Relaxed structures from a DFT study of the fcc Cu(111) / Rh2Si-terminated MnP-type RhSi(101) junction

They can include metastable forms and reference structures, such as a clean host or a free molecule. Learned potentials proposed many of the starting structures, and made any amorphous part.

The stack (Cu100Rh48Si48), relaxed in r2SCAN under constraints:
196
Lattice="8.605 0 0 0 12.5005 0 0 0 35" pbc="T T F"
Cu 1.395 0 6.5
Cu 5.698 0 6.5
Cu 3.546 1.25 6.5
Cu 7.849 1.25 6.5
Cu 1.395 2.5 6.5
Cu 5.698 2.5 6.5
Cu 3.546 3.75 6.5
Cu 7.849 3.75 6.5
Cu 1.395 5 6.5
Cu 5.698 5 6.5
Cu 3.546 6.25 6.5
Cu 7.849 6.25 6.5
Cu 1.395 7.5 6.5
Cu 5.698 7.5 6.5
Cu 3.546 8.75 6.5
Cu 7.849 8.75 6.5
Cu 1.395 10 6.5
Cu 5.698 10 6.5
Cu 3.546 11.25 6.5
Cu 7.849 11.25 6.5
Cu 2.837 0 8.585
Cu 7.14 0 8.585
Cu 0.686 1.25 8.585
Cu 4.988 1.25 8.585
Cu 2.837 2.5 8.585
Cu 7.14 2.5 8.585
Cu 0.686 3.75 8.585
Cu 4.988 3.75 8.585
Cu 2.837 5 8.585
Cu 7.14 5 8.585
Cu 0.686 6.25 8.585
Cu 4.988 6.25 8.585
Cu 2.837 7.5 8.585
Cu 7.14 7.5 8.585
Cu 0.686 8.75 8.585
Cu 4.988 8.75 8.585
Cu 2.837 10 8.585
Cu 7.14 10 8.585
Cu 0.686 11.25 8.585
Cu 4.988 11.25 8.585
Cu 2.133 1.244 10.617
Cu 2.133 3.771 10.617
Cu 6.445 6.247 10.624
Cu 6.45 8.758 10.607
Cu 6.444 11.269 10.624
Cu 8.565 0.005 10.712
Cu 6.434 1.265 10.65
Cu 4.27 2.508 10.683
Cu 8.565 2.508 10.691
Cu 6.435 3.751 10.65
Cu 4.267 5.017 10.676
Cu 8.565 5.012 10.713
Cu 2.12 6.274 10.652
Cu 4.258 7.513 10.664
Cu 8.561 7.511 10.742
Cu 2.111 8.758 10.679
Cu 4.258 10.003 10.664
Cu 8.561 10.006 10.743
Cu 2.121 11.242 10.652
Cu 4.267 12.499 10.677
Cu 1.482 2.51 12.608
Cu 5.764 7.51 12.587
Cu 5.765 10.009 12.588
Cu 5.758 0.013 12.663
Cu 5.748 2.509 12.72
Cu 1.46 5.027 12.676
Cu 5.758 5.005 12.662
Cu 1.461 12.492 12.675
Cu 3.589 1.244 12.794
Cu 3.588 3.775 12.794
Cu 3.563 6.286 12.817
Cu 1.424 7.512 12.771
Cu 3.538 8.759 12.825
Cu 1.424 10.007 12.771
Cu 3.565 11.233 12.818
Cu 7.857 1.261 12.877
Cu 7.857 3.757 12.878
Cu 7.852 6.261 12.939
Cu 7.851 11.257 12.939
Cu 7.845 8.759 12.973
Cu 5.238 8.76 14.55
Cu 0.948 1.303 14.609
Cu 0.95 3.715 14.611
Cu 5.268 6.313 14.611
Cu 5.27 11.205 14.614
Cu 5.297 1.219 14.758
Cu 5.296 3.799 14.756
Cu 0.926 6.186 14.781
Cu 0.925 8.76 14.837
Cu 0.925 11.334 14.778
Cu 3.14 2.509 14.93
Cu 3.112 0.046 15.001
Cu 3.112 4.974 15.003
Cu 7.357 5.04 15.242
Cu 7.359 12.479 15.242
Cu 7.409 2.509 15.26
Cu 3.117 7.465 15.259
Cu 7.294 7.528 15.338
Cu 7.295 9.99 15.336
Cu 3.116 10.058 15.257
Rh 0.742 0.78 16.977
Rh 5.015 2.514 16.959
Rh 0.741 4.25 16.978
Rh 5.055 5.599 16.955
Rh 0.762 7.295 17.036
Rh 5.085 8.765 16.973
Rh 0.762 10.232 17.036
Rh 5.055 11.93 16.955
Si 2.495 2.515 17.194
Si 2.611 5.728 17.196
Si 2.646 8.764 17.241
Si 2.61 11.8 17.197
Si 7.469 2.515 17.626
Si 7.43 5.683 17.589
Si 7.427 8.765 17.574
Si 7.431 11.848 17.589
Si 5.524 0.969 18.667
Si 5.524 4.058 18.667
Si 5.503 7.185 18.669
Si 5.504 10.344 18.67
Si 1.773 0.938 19.163
Si 1.774 4.092 19.164
Si 1.791 7.208 19.225
Si 1.791 10.322 19.225
Rh 7.926 0.925 19.404
Rh 3.605 2.515 19.396
Rh 7.926 4.105 19.404
Rh 3.634 5.63 19.414
Rh 7.915 7.218 19.425
Rh 3.651 8.765 19.435
Rh 7.915 10.311 19.425
Rh 3.634 11.9 19.414
Rh 5.601 0.958 21.08
Rh 1.306 2.514 21.067
Rh 5.601 4.071 21.08
Rh 1.305 5.628 21.076
Rh 5.6 7.197 21.088
Rh 1.304 8.764 21.084
Rh 5.601 10.332 21.089
Rh 1.305 11.901 21.076
Si 7.456 2.514 21.275
Si 7.448 5.64 21.291
Si 7.444 8.765 21.297
Si 7.448 11.889 21.291
Si 3.713 2.515 21.781
Si 3.714 5.638 21.793
Si 3.716 8.765 21.805
Si 3.714 11.892 21.793
Si 1.797 0.952 22.826
Si 1.797 4.078 22.826
Si 1.797 7.203 22.826
Si 1.797 10.328 22.826
Si 6.659 0.952 23.312
Si 6.659 4.078 23.312
Si 6.659 7.203 23.312
Si 6.659 10.328 23.312
Rh 4.206 0.952 23.542
Rh 8.51 2.515 23.523
Rh 4.206 4.078 23.542
Rh 8.51 5.64 23.523
Rh 4.206 7.203 23.542
Rh 8.51 8.765 23.523
Rh 4.206 10.328 23.542
Rh 8.51 11.89 23.523
Rh 1.894 0.952 25.223
Rh 6.199 2.515 25.204
Rh 1.894 4.078 25.223
Rh 6.199 5.64 25.204
Rh 1.894 7.203 25.223
Rh 6.199 8.765 25.204
Rh 1.894 10.328 25.223
Rh 6.199 11.89 25.204
Si 3.745 2.515 25.435
Si 3.745 5.64 25.435
Si 3.745 8.765 25.435
Si 3.745 11.89 25.435
Si 0.002 2.515 25.92
Si 0.002 5.64 25.92
Si 0.002 8.765 25.92
Si 0.002 11.89 25.92
Si 6.692 0.952 26.964
Si 6.692 4.078 26.964
Si 6.692 7.203 26.964
Si 6.692 10.328 26.964
Si 2.949 0.952 27.45
Si 2.949 4.078 27.45
Si 2.949 7.203 27.45
Si 2.949 10.328 27.45
Rh 0.495 0.952 27.681
Rh 4.8 2.515 27.662
Rh 0.495 4.078 27.681
Rh 4.8 5.64 27.662
Rh 0.495 7.203 27.681
Rh 4.8 8.765 27.662
Rh 0.495 10.328 27.681
Rh 4.8 11.89 27.662

The stack (Cu100Rh48Si48), relaxed in r2SCAN under constraints:
196
Lattice="8.605 0 0 0 12.5005 0 0 0 35" pbc="T T F"
Cu 1.395 0 6.5
Cu 5.698 0 6.5
Cu 3.546 1.25 6.5
Cu 7.849 1.25 6.5
Cu 1.395 2.5 6.5
Cu 5.698 2.5 6.5
Cu 3.546 3.75 6.5
Cu 7.849 3.75 6.5
Cu 1.395 5 6.5
Cu 5.698 5 6.5
Cu 3.546 6.25 6.5
Cu 7.849 6.25 6.5
Cu 1.395 7.5 6.5
Cu 5.698 7.5 6.5
Cu 3.546 8.75 6.5
Cu 7.849 8.75 6.5
Cu 1.395 10 6.5
Cu 5.698 10 6.5
Cu 3.546 11.25 6.5
Cu 7.849 11.25 6.5
Cu 2.837 0 8.585
Cu 7.14 0 8.585
Cu 0.686 1.25 8.585
Cu 4.988 1.25 8.585
Cu 2.837 2.5 8.585
Cu 7.14 2.5 8.585
Cu 0.686 3.75 8.585
Cu 4.988 3.75 8.585
Cu 2.837 5 8.585
Cu 7.14 5 8.585
Cu 0.686 6.25 8.585
Cu 4.988 6.25 8.585
Cu 2.837 7.5 8.585
Cu 7.14 7.5 8.585
Cu 0.686 8.75 8.585
Cu 4.988 8.75 8.585
Cu 2.837 10 8.585
Cu 7.14 10 8.585
Cu 0.686 11.25 8.585
Cu 4.988 11.25 8.585
Cu 6.428 1.24 10.647
Cu 2.142 1.27 10.629
Cu 6.438 3.749 10.615
Cu 2.136 6.248 10.647
Cu 6.436 6.275 10.622
Cu 2.145 8.749 10.619
Cu 2.149 11.261 10.607
Cu 4.261 0.005 10.74
Cu 8.563 0.001 10.664
Cu 4.265 2.505 10.705
Cu 8.572 2.499 10.678
Cu 2.132 3.763 10.654
Cu 4.265 5.009 10.691
Cu 8.574 5.011 10.682
Cu 4.263 7.512 10.719
Cu 8.57 7.518 10.672
Cu 6.421 8.773 10.661
Cu 4.259 10.011 10.746
Cu 8.56 10.012 10.66
Cu 6.415 11.256 10.68
Cu 1.464 0.011 12.594
Cu 5.787 5.018 12.61
Cu 1.461 7.504 12.643
Cu 1.461 10.011 12.576
Cu 1.457 2.514 12.68
Cu 5.773 2.491 12.657
Cu 1.449 5.008 12.72
Cu 5.757 7.53 12.696
Cu 5.734 0.003 12.763
Cu 7.877 1.231 12.818
Cu 7.895 3.751 12.789
Cu 7.892 6.282 12.799
Cu 7.865 8.784 12.822
Cu 5.726 10.013 12.781
Cu 7.849 11.255 12.831
Cu 3.555 1.258 12.93
Cu 3.56 3.761 12.873
Cu 3.56 6.257 12.892
Cu 3.548 8.764 12.957
Cu 3.542 11.257 12.983
Cu 0.991 1.199 14.64
Cu 5.269 3.792 14.59
Cu 5.267 6.208 14.636
Cu 0.98 8.805 14.589
Cu 0.961 11.248 14.553
Cu 1.007 6.309 14.739
Cu 5.248 1.337 14.753
Cu 1.013 3.732 14.775
Cu 5.241 8.7 14.804
Cu 5.238 11.275 14.84
Cu 7.459 5.005 14.932
Cu 7.439 2.542 14.975
Cu 7.428 7.474 15.041
Cu 7.431 0.062 15.218
Cu 3.088 2.484 15.237
Cu 3.067 7.537 15.247
Cu 3.123 5.015 15.258
Cu 7.447 9.982 15.278
Cu 3.023 12.488 15.323
Cu 2.989 10.018 15.391
Rh 5.085 0.319 17.03
Rh 0.767 2.032 16.957
Rh 5.061 3.408 16.976
Rh 0.738 5.106 16.961
Rh 5.074 6.858 16.985
Rh 0.784 8.21 16.959
Rh 5.089 9.876 17.046
Rh 0.804 11.378 16.976
Si 6.922 1.906 17.197
Si 6.827 5.132 17.197
Si 6.946 8.326 17.205
Si 6.97 11.353 17.24
Si 3.155 1.956 17.598
Si 3.186 5.122 17.625
Si 3.151 8.287 17.584
Si 3.148 11.362 17.585
Si 1.227 0.452 18.674
Si 1.245 3.569 18.671
Si 1.241 6.66 18.666
Si 1.222 9.794 18.674
Si 6.114 0.424 19.221
Si 6.096 3.543 19.161
Si 6.101 6.694 19.173
Si 6.12 9.811 19.233
Rh 3.637 0.415 19.426
Rh 7.956 2.003 19.413
Rh 3.645 3.535 19.409
Rh 7.932 5.114 19.399
Rh 3.644 6.708 19.405
Rh 7.964 8.231 19.418
Rh 3.637 9.817 19.431
Rh 7.976 11.373 19.436
Rh 1.321 0.436 21.091
Rh 5.631 2.004 21.078
Rh 1.322 3.561 21.082
Rh 5.631 5.116 21.071
Rh 1.323 6.674 21.081
Rh 5.631 8.231 21.08
Rh 1.32 9.801 21.092
Rh 5.628 11.371 21.087
Si 3.17 1.992 21.293
Si 3.177 5.119 21.279
Si 3.168 8.243 21.294
Si 3.163 11.368 21.299
Si 8.039 1.995 21.794
Si 8.039 5.118 21.784
Si 8.04 8.241 21.797
Si 8.041 11.369 21.807
Si 6.122 0.431 22.829
Si 6.122 3.556 22.829
Si 6.122 6.681 22.829
Si 6.122 9.806 22.829
Si 2.379 0.431 23.314
Si 2.379 3.556 23.314
Si 2.379 6.681 23.314
Si 2.379 9.806 23.314
Rh 8.53 0.431 23.545
Rh 4.23 1.993 23.526
Rh 8.53 3.556 23.545
Rh 4.23 5.118 23.526
Rh 8.53 6.681 23.545
Rh 4.23 8.244 23.526
Rh 8.53 9.806 23.545
Rh 4.23 11.369 23.526
Rh 6.219 0.431 25.226
Rh 1.918 1.993 25.207
Rh 6.219 3.556 25.226
Rh 1.918 5.118 25.207
Rh 6.219 6.681 25.226
Rh 1.918 8.244 25.207
Rh 6.219 9.806 25.226
Rh 1.918 11.369 25.207
Si 8.069 1.993 25.437
Si 8.069 5.118 25.437
Si 8.069 8.244 25.437
Si 8.069 11.369 25.437
Si 4.327 1.993 25.923
Si 4.327 5.118 25.923
Si 4.327 8.244 25.923
Si 4.327 11.369 25.923
Si 2.411 0.431 26.967
Si 2.411 3.556 26.967
Si 2.411 6.681 26.967
Si 2.411 9.806 26.967
Si 7.274 0.431 27.453
Si 7.274 3.556 27.453
Si 7.274 6.681 27.453
Si 7.274 9.806 27.453
Rh 4.82 0.431 27.683
Rh 0.52 1.993 27.664
Rh 4.82 3.556 27.683
Rh 0.52 5.118 27.664
Rh 4.82 6.681 27.683
Rh 0.52 8.244 27.664
Rh 4.82 9.806 27.683
Rh 0.52 11.369 27.664

The stack (Cu100Rh48Si48), relaxed in r2SCAN under constraints:
196
Lattice="8.605 0 0 0 12.5005 0 0 0 35" pbc="T T F"
Cu 1.395 0 6.5
Cu 5.698 0 6.5
Cu 3.546 1.25 6.5
Cu 7.849 1.25 6.5
Cu 1.395 2.5 6.5
Cu 5.698 2.5 6.5
Cu 3.546 3.75 6.5
Cu 7.849 3.75 6.5
Cu 1.395 5 6.5
Cu 5.698 5 6.5
Cu 3.546 6.25 6.5
Cu 7.849 6.25 6.5
Cu 1.395 7.5 6.5
Cu 5.698 7.5 6.5
Cu 3.546 8.75 6.5
Cu 7.849 8.75 6.5
Cu 1.395 10 6.5
Cu 5.698 10 6.5
Cu 3.546 11.25 6.5
Cu 7.849 11.25 6.5
Cu 2.837 0 8.585
Cu 7.14 0 8.585
Cu 0.686 1.25 8.585
Cu 4.988 1.25 8.585
Cu 2.837 2.5 8.585
Cu 7.14 2.5 8.585
Cu 0.686 3.75 8.585
Cu 4.988 3.75 8.585
Cu 2.837 5 8.585
Cu 7.14 5 8.585
Cu 0.686 6.25 8.585
Cu 4.988 6.25 8.585
Cu 2.837 7.5 8.585
Cu 7.14 7.5 8.585
Cu 0.686 8.75 8.585
Cu 4.988 8.75 8.585
Cu 2.837 10 8.585
Cu 7.14 10 8.585
Cu 0.686 11.25 8.585
Cu 4.988 11.25 8.585
Cu 8.578 0.008 10.64
Cu 6.433 1.244 10.65
Cu 2.151 1.274 10.608
Cu 6.448 3.738 10.619
Cu 2.14 3.778 10.645
Cu 6.454 6.259 10.599
Cu 2.142 8.738 10.642
Cu 6.446 8.779 10.621
Cu 2.152 11.244 10.608
Cu 4.263 2.513 10.719
Cu 8.576 2.516 10.674
Cu 4.257 5.011 10.682
Cu 8.567 5.014 10.728
Cu 2.133 6.258 10.675
Cu 4.257 7.504 10.684
Cu 8.569 7.502 10.726
Cu 4.263 10.004 10.724
Cu 8.577 10 10.67
Cu 6.432 11.27 10.652
Cu 4.263 0.008 10.751
Cu 1.496 0.011 12.555
Cu 1.482 2.537 12.629
Cu 5.783 5.003 12.559
Cu 5.783 7.519 12.565
Cu 1.485 9.982 12.619
Cu 5.778 2.488 12.667
Cu 1.459 5.02 12.727
Cu 1.461 7.497 12.723
Cu 5.778 10.03 12.678
Cu 5.77 0.008 12.751
Cu 7.926 1.262 12.782
Cu 7.927 11.259 12.776
Cu 3.593 3.776 12.932
Cu 7.899 3.768 12.905
Cu 3.602 6.258 12.95
Cu 3.593 8.743 12.934
Cu 7.903 8.752 12.891
Cu 3.576 1.268 12.969
Cu 7.883 6.26 13.013
Cu 3.575 11.254 12.973
Cu 1.104 1.22 14.577
Cu 5.441 3.821 14.618
Cu 5.525 6.257 14.556
Cu 5.43 8.695 14.633
Cu 1.102 11.293 14.567
Cu 1.132 8.823 14.738
Cu 5.332 1.311 14.793
Cu 1.137 3.699 14.752
Cu 1.176 6.262 14.82
Cu 5.327 11.216 14.803
Cu 7.466 0.007 14.934
Cu 7.519 10.068 15.035
Cu 7.527 2.448 15.059
Cu 3.207 0.014 15.31
Cu 3.278 2.557 15.267
Cu 7.57 4.951 15.339
Cu 7.57 7.577 15.326
Cu 3.269 9.965 15.269
Cu 3.409 5.029 15.384
Cu 3.393 7.486 15.362
Rh 5.602 0.034 16.99
Rh 1.273 1.747 16.976
Rh 5.566 3.128 16.981
Rh 1.273 4.803 17.038
Rh 5.55 6.29 16.996
Rh 1.273 7.762 17.034
Rh 5.57 9.448 16.981
Rh 1.276 10.835 16.974
Si 8.11 0.04 17.204
Si 8.021 3.243 17.227
Si 8.026 9.33 17.22
Si 8 6.283 17.283
Si 3.188 3.204 17.604
Si 3.2 6.284 17.591
Si 3.187 9.37 17.61
Si 3.154 0.037 17.662
Si 5.098 1.585 18.69
Si 5.122 4.712 18.694
Si 5.121 7.866 18.693
Si 5.097 10.988 18.691
Si 0.247 1.609 19.179
Si 0.238 4.726 19.244
Si 0.239 7.846 19.239
Si 0.247 10.964 19.176
Rh 7.021 0.035 19.418
Rh 2.694 1.633 19.423
Rh 6.995 3.151 19.434
Rh 2.71 4.742 19.445
Rh 2.71 7.829 19.443
Rh 6.997 9.421 19.432
Rh 2.693 10.942 19.424
Rh 6.982 6.288 19.456
Rh 0.716 0.036 21.089
Rh 5.021 1.596 21.1
Rh 0.715 3.15 21.098
Rh 5.026 4.722 21.11
Rh 0.718 6.288 21.107
Rh 5.025 7.853 21.11
Rh 0.715 9.423 21.098
Rh 5.021 10.977 21.1
Si 3.17 0.037 21.295
Si 3.176 3.166 21.312
Si 3.181 6.287 21.318
Si 3.176 9.408 21.311
Si 6.912 0.036 21.801
Si 6.912 3.159 21.813
Si 6.912 6.286 21.826
Si 6.912 9.413 21.812
Si 0.223 1.599 22.847
Si 0.223 4.724 22.847
Si 0.223 7.849 22.847
Si 0.223 10.974 22.847
Si 3.966 1.599 23.333
Si 3.966 4.724 23.333
Si 3.966 7.849 23.333
Si 3.966 10.974 23.333
Rh 2.115 0.036 23.544
Rh 2.115 3.161 23.544
Rh 2.115 6.286 23.544
Rh 2.115 9.411 23.544
Rh 6.42 1.599 23.563
Rh 6.42 4.724 23.563
Rh 6.42 7.849 23.563
Rh 6.42 10.974 23.563
Rh 4.426 0.036 25.225
Rh 0.126 1.599 25.244
Rh 4.426 3.161 25.225
Rh 0.126 4.724 25.244
Rh 4.426 6.286 25.225
Rh 0.126 7.849 25.244
Rh 4.426 9.411 25.225
Rh 0.126 10.974 25.244
Si 6.88 0.036 25.455
Si 6.88 3.161 25.455
Si 6.88 6.286 25.455
Si 6.88 9.411 25.455
Si 2.018 0.036 25.941
Si 2.018 3.161 25.941
Si 2.018 6.286 25.941
Si 2.018 9.411 25.941
Si 3.933 1.599 26.985
Si 3.933 4.724 26.985
Si 3.933 7.849 26.985
Si 3.933 10.974 26.985
Si 7.676 1.599 27.471
Si 7.676 4.724 27.471
Si 7.676 7.849 27.471
Si 7.676 10.974 27.471
Rh 5.825 0.036 27.682
Rh 1.525 1.599 27.702
Rh 5.825 3.161 27.682
Rh 1.525 4.724 27.702
Rh 5.825 6.286 27.682
Rh 1.525 7.849 27.702
Rh 5.825 9.411 27.682
Rh 1.525 10.974 27.702

The stack (Cu99Rh48Si48), relaxed in r2SCAN under constraints:
195
Lattice="8.605 0 0 0 12.5005 0 0 0 35" pbc="T T F"
Cu 1.395 0 6.5
Cu 5.698 0 6.5
Cu 3.546 1.25 6.5
Cu 7.849 1.25 6.5
Cu 1.395 2.5 6.5
Cu 5.698 2.5 6.5
Cu 3.546 3.75 6.5
Cu 7.849 3.75 6.5
Cu 1.395 5 6.5
Cu 5.698 5 6.5
Cu 3.546 6.25 6.5
Cu 7.849 6.25 6.5
Cu 1.395 7.5 6.5
Cu 5.698 7.5 6.5
Cu 3.546 8.75 6.5
Cu 7.849 8.75 6.5
Cu 1.395 10 6.5
Cu 5.698 10 6.5
Cu 3.546 11.25 6.5
Cu 7.849 11.25 6.5
Cu 2.837 0 8.585
Cu 7.14 0 8.585
Cu 0.686 1.25 8.585
Cu 4.988 1.25 8.585
Cu 2.837 2.5 8.585
Cu 7.14 2.5 8.585
Cu 0.686 3.75 8.585
Cu 4.988 3.75 8.585
Cu 2.837 5 8.585
Cu 7.14 5 8.585
Cu 0.686 6.25 8.585
Cu 4.988 6.25 8.585
Cu 2.837 7.5 8.585
Cu 7.14 7.5 8.585
Cu 0.686 8.75 8.585
Cu 4.988 8.75 8.585
Cu 2.837 10 8.585
Cu 7.14 10 8.585
Cu 0.686 11.25 8.585
Cu 4.988 11.25 8.585
Cu 2.137 1.251 10.612
Cu 8.55 2.507 10.649
Cu 2.137 3.763 10.611
Cu 2.14 6.269 10.643
Cu 6.424 6.255 10.645
Cu 6.443 8.757 10.622
Cu 2.139 11.247 10.644
Cu 6.424 11.26 10.643
Cu 4.265 0.003 10.707
Cu 8.567 0.013 10.654
Cu 6.399 1.255 10.67
Cu 4.26 2.508 10.7
Cu 6.398 3.76 10.67
Cu 4.266 5.014 10.708
Cu 8.567 5.001 10.654
Cu 4.27 7.519 10.726
Cu 8.596 7.502 10.662
Cu 2.146 8.758 10.683
Cu 4.269 9.999 10.725
Cu 8.595 10.014 10.662
Cu 1.443 0.002 12.639
Cu 1.432 2.508 12.588
Cu 1.444 5.014 12.636
Cu 7.792 1.259 12.747
Cu 7.792 3.756 12.748
Cu 7.862 6.249 12.735
Cu 1.476 7.516 12.739
Cu 5.768 7.547 12.695
Cu 7.911 8.758 12.713
Cu 1.475 10 12.74
Cu 5.767 9.968 12.693
Cu 7.861 11.267 12.734
Cu 3.532 1.259 12.83
Cu 5.691 2.507 12.788
Cu 3.533 3.757 12.829
Cu 5.71 5.054 12.779
Cu 3.549 6.269 12.85
Cu 3.548 11.248 12.848
Cu 5.71 12.461 12.776
Cu 3.637 8.758 13.1
Cu 0.748 1.299 14.533
Cu 0.748 3.718 14.531
Cu 0.758 6.167 14.669
Cu 5.038 6.569 14.735
Cu 5.039 10.95 14.731
Cu 0.758 11.346 14.672
Cu 5.041 1.183 14.781
Cu 5.042 3.828 14.781
Cu 7.242 7.554 14.821
Cu 0.784 8.756 14.754
Cu 7.242 9.964 14.819
Cu 7.164 5.088 15.027
Cu 7.167 12.433 15.017
Cu 2.84 0.045 15.059
Cu 2.82 2.508 15.116
Cu 2.841 4.969 15.055
Cu 7.201 2.508 15.181
Cu 2.806 7.47 15.158
Cu 2.809 10.042 15.158
Rh 4.741 8.746 16.702
Rh 0.412 0.893 16.879
Rh 0.414 4.104 16.881
Rh 4.697 5.447 16.904
Rh 0.378 7.224 16.875
Rh 0.375 10.279 16.875
Rh 4.696 12.057 16.904
Rh 4.717 2.502 16.955
Si 6.495 7.122 17.034
Si 6.491 10.376 17.034
Si 6.59 0.993 17.106
Si 6.59 4.01 17.108
Si 2.766 0.972 17.445
Si 2.767 4.03 17.443
Si 2.82 7.162 17.497
Si 2.821 10.339 17.497
Si 0.85 2.498 18.563
Si 0.873 5.656 18.571
Si 0.891 8.751 18.566
Si 0.874 11.844 18.571
Si 5.725 8.75 18.973
Si 5.755 2.501 19.133
Si 5.736 5.617 19.081
Si 5.737 11.885 19.079
Rh 3.309 8.75 19.249
Rh 7.595 0.923 19.323
Rh 3.258 2.501 19.32
Rh 7.596 4.079 19.324
Rh 3.271 5.594 19.306
Rh 7.557 7.201 19.285
Rh 7.557 10.299 19.285
Rh 3.272 11.908 19.306
Rh 5.257 0.927 20.971
Rh 0.948 2.499 20.979
Rh 5.257 4.074 20.971
Rh 0.952 5.64 20.974
Rh 5.26 7.204 20.951
Rh 0.966 8.751 20.959
Rh 5.261 10.297 20.951
Rh 0.951 11.861 20.974
Si 2.794 0.939 21.181
Si 2.793 4.062 21.182
Si 2.81 7.186 21.163
Si 2.811 10.315 21.163
Si 7.667 0.936 21.691
Si 7.668 4.065 21.691
Si 7.665 7.191 21.669
Si 7.665 10.311 21.669
Si 5.753 2.501 22.712
Si 5.753 5.626 22.712
Si 5.753 8.751 22.712
Si 5.753 11.876 22.712
Si 2.01 2.501 23.198
Si 2.01 5.626 23.198
Si 2.01 8.751 23.198
Si 2.01 11.876 23.198
Rh 3.861 0.938 23.41
Rh 8.161 2.501 23.429
Rh 3.861 4.063 23.41
Rh 8.161 5.626 23.429
Rh 3.861 7.188 23.41
Rh 8.161 8.751 23.429
Rh 3.861 10.314 23.41
Rh 8.161 11.876 23.429
Rh 1.549 0.938 25.09
Rh 5.85 2.501 25.109
Rh 1.549 4.063 25.09
Rh 5.85 5.626 25.109
Rh 1.549 7.188 25.09
Rh 5.85 8.751 25.109
Rh 1.549 10.314 25.09
Rh 5.85 11.876 25.109
Si 7.7 0.938 25.321
Si 7.7 4.063 25.321
Si 7.7 7.188 25.321
Si 7.7 10.314 25.321
Si 3.958 0.938 25.807
Si 3.958 4.063 25.807
Si 3.958 7.188 25.807
Si 3.958 10.314 25.807
Si 2.042 2.501 26.851
Si 2.042 5.626 26.851
Si 2.042 8.751 26.851
Si 2.042 11.876 26.851
Si 6.905 2.501 27.336
Si 6.905 5.626 27.336
Si 6.905 8.751 27.336
Si 6.905 11.876 27.336
Rh 0.151 0.938 27.548
Rh 0.151 4.063 27.548
Rh 0.151 7.188 27.548
Rh 0.151 10.314 27.548
Rh 4.451 2.501 27.567
Rh 4.451 5.626 27.567
Rh 4.451 8.751 27.567
Rh 4.451 11.876 27.567
